Crystal record: ZnCu2Al2Te6 (P1)

ZnCu2Al2Te6 was built from Zn3Al2Te6 (R3; itself a constructed crystal) by replacing 66.7% of the Zn by Cu in an ordered pattern.

How was it computed?
r2SCAN: meta-GGA DFT (VASP), gave the structure
PBEsol: plane-wave DFT (VASP), relaxed for itself
PET-OMat-S: machine-learned potential, relaxed for itself

Computing times, on virtual CPUs of a shared Intel Xeon server
Method | k-points | One run
r2SCAN (VASP) | 6×6×6 | not given
r2SCAN (GPAW) | 6×6×6 | 20 min on 8 CPUs
PBEsol (VASP) | 6×6×6 | not given
HSEsol (VASP) | 3×3×3 | not given
PET-OMat-S | n/a | under 1 s on 1 CPU
One run is the wall time to compute the 11-atom cell from scratch, at fixed geometry with those k-points, plus any analysis of its bands, orbitals and charges, which differs between methods.

The density of states is a broadened average over interpolated bands, and can be 20% or more from the value at the Fermi level itself.

Where are the atoms?
The crystal is triclinic (P1). Its primitive cell in POSCAR format:
ZnCu2Al2Te6
1.0
3.6258 2.0343 6.8846
-3.6391 2.0169 6.897
-0.0217 -4.2907 6.9638
Al Cu Zn Te
2 2 1 6
Direct
0.8323 0.8355 0.8363
0.4987 0.5063 0.4991
0.3241 0.6729 0.9979
0.6773 0.9992 0.3278
0.9979 0.3207 0.6854
0.6981 0.7151 0.7078
0.3813 0.3766 0.3647
0.0507 0.0323 0.0564
0.8915 0.2099 0.5217
0.2085 0.5255 0.8881
0.5299 0.8965 0.2051

What does the calculation predict?
Formation energy (eV/atom): r2SCAN gives −0.348, PBEsol gives −0.217, PET-OMat-S gives −0.280
Volume per atom (Å³): r2SCAN gives 28.84, PBEsol gives 27.70, PET-OMat-S gives 29.32
Bulk modulus (GPa): PET-OMat-S gives 31
Density of states within 0.4 eV of E_F (states/eV per atom): r2SCAN gives 0.44, PBEsol gives 0.43

It has no band gap in r2SCAN, and the states at the Fermi level are mainly Te p and Cu d.

What is known of its stability?
At 0 K, PET-OMat-S finds no imaginary vibration at the zone centre. Its r2SCAN energy of mixing from Zn3Al2Te6 and Cu3Al2Te6 in the R3 structure is +14 meV/atom.